Relaxed surfaces of Nb3V2Ta2B4C4 (Immm)

Miller indices refer to the conventional cell with roughly a = 3.2 Å, b = 3.1 Å, c = 31.1 Å. A slab's termination, or an adsorbate's site, needn't be the most stable one. Unless it was free, the lattice is the bulk crystal's, which may come from another functional.

A (001) slab (4 B, 4 C, 3 Nb, 2 Ta and 2 V atoms), relaxed in RPBE:
15
Lattice="3.1316 0 0 0 3.1932 0 0 0 28.3225" pbc="T T F"
C 1.566 0 7.422
Nb 0 1.597 7.582
Ta 1.566 0 9.725
C 0 1.597 9.65
V 0 1.597 11.659
B 1.566 0 12.266
B 0 0 13.236
Nb 1.566 1.597 14.161
B 0 0 15.087
B 1.566 0 16.056
V 0 1.597 16.663
Ta 1.566 0 18.598
C 0 1.597 18.672
Nb 0 1.597 20.741
C 1.566 0 20.901

A (001) slab with H added as an adsorbate (16 B, 16 C, 1 H, 12 Nb, 8 Ta and 8 V atoms), relaxed in RPBE with the first 32 atoms held:
61
Lattice="0 6.3865 0 -6.2633 -3.1932 0 0 0 28.3225" pbc="T T F"
C -4.697 0 6.172
C -1.566 0 6.172
C -4.697 3.193 6.172
C -1.566 3.193 6.172
Nb -3.132 -1.597 6.332
Nb -3.132 1.597 6.332
Nb 0 1.597 6.332
Nb 0 4.79 6.332
C -3.132 -1.597 8.4
C -3.132 1.597 8.4
C 0 1.597 8.4
C 0 4.79 8.4
Ta -4.697 0 8.475
Ta -1.566 0 8.475
Ta -4.697 3.193 8.475
Ta -1.566 3.193 8.475
V -3.132 -1.597 10.409
V -3.132 1.597 10.409
V 0 1.597 10.409
V 0 4.79 10.409
B -4.697 0 11.016
B -1.566 0 11.016
B -4.697 3.193 11.016
B -1.566 3.193 11.016
B -3.132 0 11.986
B 0 0 11.986
B -3.132 3.193 11.986
B 0 3.193 11.986
Nb -4.697 -1.597 12.911
Nb -4.697 1.597 12.911
Nb -1.566 1.597 12.911
Nb -1.566 4.79 12.911
B -3.132 0 13.845
B -3.132 3.193 13.845
B 0 3.196 13.838
B 0 6.384 13.838
B -4.698 -0.001 14.812
B -1.565 0.001 14.812
B -4.698 3.194 14.812
B -1.565 3.192 14.812
V -3.133 -1.597 15.421
V -3.131 1.597 15.421
V 0 1.597 15.393
V 0 4.79 15.42
Ta -4.713 -0.014 17.369
Ta -1.55 0.014 17.369
C -3.136 1.597 17.435
C 0 1.597 17.397
Ta -4.713 3.208 17.369
Ta -1.55 3.179 17.369
C -3.127 4.79 17.435
C 0 4.79 17.446
Nb -3.135 1.597 19.504
Nb -3.129 4.79 19.504
Nb 0 4.79 19.522
C -4.69 0.009 19.639
C -1.573 -0.009 19.639
C -4.69 3.185 19.639
C -1.573 3.202 19.639
Nb 0 1.597 19.656
H 0 1.597 21.502

A (001) slab with H added as an adsorbate (16 B, 16 C, 1 H, 12 Nb, 8 Ta and 8 V atoms), relaxed in RPBE with the first 32 atoms held:
61
Lattice="0 6.3865 0 -6.2633 -3.1932 0 0 0 28.3225" pbc="T T F"
C -4.697 0 6.172
C -1.566 0 6.172
C -4.697 3.193 6.172
C -1.566 3.193 6.172
Nb -3.132 -1.597 6.332
Nb -3.132 1.597 6.332
Nb 0 1.597 6.332
Nb 0 4.79 6.332
C -3.132 -1.597 8.4
C -3.132 1.597 8.4
C 0 1.597 8.4
C 0 4.79 8.4
Ta -4.697 0 8.475
Ta -1.566 0 8.475
Ta -4.697 3.193 8.475
Ta -1.566 3.193 8.475
V -3.132 -1.597 10.409
V -3.132 1.597 10.409
V 0 1.597 10.409
V 0 4.79 10.409
B -4.697 0 11.016
B -1.566 0 11.016
B -4.697 3.193 11.016
B -1.566 3.193 11.016
B -3.132 0 11.986
B 0 0 11.986
B -3.132 3.193 11.986
B 0 3.193 11.986
Nb -4.697 -1.597 12.911
Nb -4.697 1.597 12.911
Nb -1.566 1.597 12.911
Nb -1.566 4.79 12.911
B -6.263 -3.193 13.837
B -3.132 0 13.837
B -3.132 3.193 13.838
B 0 3.193 13.838
B -4.698 0 14.801
B -1.566 0.001 14.807
B -4.697 3.194 14.801
B -1.566 3.193 14.806
V -3.128 -1.594 15.414
V -3.126 1.595 15.415
V -0.006 1.595 15.415
V -0.004 4.793 15.414
Ta -4.695 0.004 17.338
Ta -4.699 3.197 17.338
Ta -1.566 3.194 17.339
C -3.136 -1.599 17.414
Ta -1.566 -0.015 17.372
C -6.259 1.594 17.414
C -3.127 1.596 17.413
C -0.005 1.596 17.413
Nb -6.254 -1.548 19.477
Nb -6.204 1.554 19.472
Nb -3.141 1.646 19.477
Nb -3.191 4.748 19.472
C -4.7 0.011 19.665
C -4.695 3.204 19.665
C -1.566 3.213 19.66
C -1.566 0.062 19.774
H -1.566 -0.525 20.747
